Relaxed structures from a DFT study of a free-standing (-101) film of 8 cation layers cut from monoclinic (P21/c) ZrO2; with 3 NH3 taken up on each face per 35 Å² cell

They can include metastable forms, forms that only their symmetry keeps from distorting, and reference structures, such as a clean host or a free molecule. Many lattices were held, and may come from another functional. Learned potentials proposed many of the starting structures, and made any amorphous part.

A film (18 H, 6 N, 32 O and 16 Zr atoms), relaxed in r2SCAN+rVV10:
72
Lattice="5.2336 0 0 0 6.7597 0 0 0 37" pbc="T T F"
H 0.083 2.92 6.982
H 0.363 1.472 7.647
N 0.267 2.458 7.866
H 4.638 2.538 8.417
H 2.049 2.592 8.743
H 3.947 5.656 9.077
H 3.529 0.508 9.329
O 2.834 2.467 9.313
H 1.63 4.91 9.536
N 3.953 6.425 9.739
H 4.919 6.675 9.961
N 1.585 4.793 10.544
H 0.595 4.762 10.783
Zr 2.504 2.803 11.31
O 1.405 0.932 11.439
O 3.908 1.327 11.769
Zr 2.829 6.262 11.842
O 3.764 4.304 12.086
O 1.019 3.117 12.697
Zr 0.241 1.155 13.178
O 1.326 5.897 13.356
O 3.996 6.339 13.658
Zr 5.035 4.399 13.769
O 4.298 2.495 14.306
O 1.718 1.315 14.656
Zr 2.409 6.145 15.258
O 1.35 4.161 15.391
O 3.898 4.624 15.627
Zr 2.844 2.644 15.762
O 3.538 0.698 16.374
O 0.908 6.332 16.641
Zr 0.227 4.381 17.24
O 1.284 2.396 17.388
O 3.972 2.87 17.615
Zr 5.029 0.89 17.775
O 4.35 5.696 18.382
O 1.732 4.576 18.624
Zr 2.412 2.621 19.23
O 1.355 0.642 19.391
O 3.9 1.116 19.618
Zr 2.844 5.891 19.766
O 3.526 3.939 20.363
O 0.921 2.813 20.633
Zr 0.225 0.869 21.244
O 1.281 5.649 21.378
O 3.965 6.111 21.615
Zr 5.024 4.125 21.748
O 4.332 2.199 22.348
O 1.676 1.018 22.704
Zr 2.416 5.874 23.237
O 1.377 3.934 23.349
O 3.94 4.375 23.65
Zr 2.856 2.359 23.829
O 3.638 0.397 24.305
O 1.149 5.969 24.923
O 1.29 2.188 25.239
Zr 0.21 4.013 25.165
O 4.02 2.582 25.567
Zr 5.12 0.711 25.695
H 3.207 5.514 26.219
N 4.197 5.482 26.459
H 2.296 3.603 27.049
N 1.33 3.849 27.27
H 4.241 5.365 27.467
O 0.216 1.044 27.692
H 0.907 3.004 27.679
H 1.32 4.618 27.932
H 4.665 0.915 28.262
H 2.02 0.963 28.587
N 2.883 1.036 29.139
H 2.977 2.02 29.371
H 2.698 0.563 30.018

A film (18 H, 6 N, 32 O and 16 Zr atoms), relaxed in r2SCAN+rVV10:
72
Lattice="5.2336 0 0 0 6.7597 0 0 0 35.8" pbc="T T F"
H 1.902 2.272 7.013
H 4.112 3.002 7.445
H 2.504 0.973 7.875
N 1.855 1.772 7.894
H 0.931 1.366 7.999
H 4.039 4.444 8.277
H 1.727 5.049 8.306
N 4.085 3.414 8.371
O 3.779 6.203 8.643
H 4.524 0.043 8.779
H 4.983 3.226 8.81
N 1.592 4.729 9.26
H 0.615 4.907 9.478
Zr 2.469 2.758 10.078
O 1.4 0.871 10.251
O 3.902 1.333 10.51
Zr 2.852 6.209 10.58
O 3.643 4.223 11.003
O 0.98 3.092 11.415
Zr 0.232 1.107 11.97
O 1.306 5.851 12.139
O 3.995 6.327 12.412
Zr 5.031 4.371 12.554
O 4.348 2.443 13.133
O 1.744 1.292 13.395
Zr 2.405 6.11 14.016
O 1.356 4.121 14.16
O 3.896 4.599 14.395
Zr 2.849 2.607 14.532
O 3.517 0.657 15.16
O 0.891 6.303 15.382
Zr 0.232 4.345 16.004
O 1.286 2.36 16.152
O 3.979 2.838 16.382
Zr 5.03 0.856 16.539
O 4.369 5.66 17.158
O 1.748 4.547 17.372
Zr 2.417 2.588 17.99
O 1.359 0.608 18.149
O 3.902 1.083 18.381
Zr 2.849 5.859 18.528
O 3.522 3.905 19.13
O 0.919 2.783 19.383
Zr 0.231 0.837 20.004
O 1.287 5.615 20.136
O 3.973 6.078 20.376
Zr 5.03 4.093 20.506
O 4.343 2.165 21.111
O 1.688 0.985 21.456
Zr 2.423 5.839 21.995
O 1.384 3.9 22.105
O 3.946 4.342 22.409
Zr 2.863 2.324 22.587
O 3.642 0.363 23.066
O 1.153 5.936 23.678
Zr 0.216 3.979 23.92
O 1.296 2.153 23.995
O 4.026 2.548 24.326
Zr 5.125 0.678 24.455
H 3.215 5.479 24.977
N 4.205 5.447 25.217
H 2.302 3.565 25.803
N 1.337 3.815 26.025
H 4.249 5.328 26.225
H 0.912 2.972 26.435
O 0.219 1.013 26.453
H 1.331 4.584 26.686
H 4.668 0.886 27.022
H 2.022 0.936 27.345
N 2.886 1.02 27.895
H 2.983 2.01 28.1
H 2.699 0.572 28.787

A film (18 H, 6 N, 32 O and 16 Zr atoms), relaxed in r2SCAN+rVV10:
72
Lattice="5.2336 0 0 0 6.7597 0 0 0 36.5" pbc="T T F"
H 0.101 3.366 6.985
H 0.266 1.771 7.195
N 0.251 2.655 7.694
H 4.632 2.638 8.266
H 2.034 2.604 8.593
H 3.931 5.668 8.933
H 3.511 0.519 9.188
O 2.816 2.465 9.163
H 1.614 4.917 9.382
N 3.936 6.435 9.597
H 4.902 6.687 9.818
N 1.563 4.795 10.389
H 0.572 4.769 10.624
Zr 2.471 2.803 11.16
O 1.375 0.932 11.287
O 3.875 1.332 11.627
Zr 2.799 6.264 11.695
O 3.727 4.303 11.946
O 0.982 3.12 12.541
Zr 0.211 1.157 13.029
O 1.293 5.899 13.204
O 3.965 6.341 13.513
Zr 5.004 4.401 13.622
O 4.281 2.492 14.174
O 1.703 1.318 14.495
Zr 2.377 6.148 15.111
O 1.324 4.163 15.235
O 3.868 4.625 15.483
Zr 2.81 2.645 15.615
O 3.486 0.693 16.25
O 0.851 6.338 16.466
Zr 0.196 4.381 17.084
O 1.245 2.399 17.225
O 3.94 2.872 17.472
Zr 5.001 0.894 17.627
O 4.358 5.685 18.268
O 1.751 4.585 18.42
Zr 2.379 2.624 19.074
O 1.333 0.647 19.216
O 3.864 1.119 19.465
Zr 2.809 5.895 19.598
O 3.426 3.926 20.278
O 0.804 2.839 20.391
Zr 0.195 0.883 21.076
O 1.237 5.641 21.185
O 3.951 6.113 21.45
Zr 4.992 4.116 21.597
O 4.386 2.176 22.289
O 1.782 1.085 22.363
Zr 2.388 5.872 22.99
O 1.344 3.922 23.188
O 3.873 4.379 23.49
Zr 2.774 2.382 23.668
O 3.424 0.399 24.237
O 0.855 6.101 24.33
Zr 0.154 4.101 25.018
O 1.204 2.145 25.086
Zr 5.01 0.642 25.426
O 3.979 2.616 25.448
O 4.638 5.54 26.341
H 2.563 3.472 26.484
H 2.676 5.084 26.486
N 1.991 4.32 26.563
H 1.557 4.365 27.479
N 0.382 1.174 27.705
H 1.398 1.16 27.678
H 4.59 4.603 27.898
H 0.1 2.099 28.06
H 0.074 0.453 28.348
N 4.639 3.944 28.704
H 3.681 3.678 28.906
H 4.963 4.461 29.515
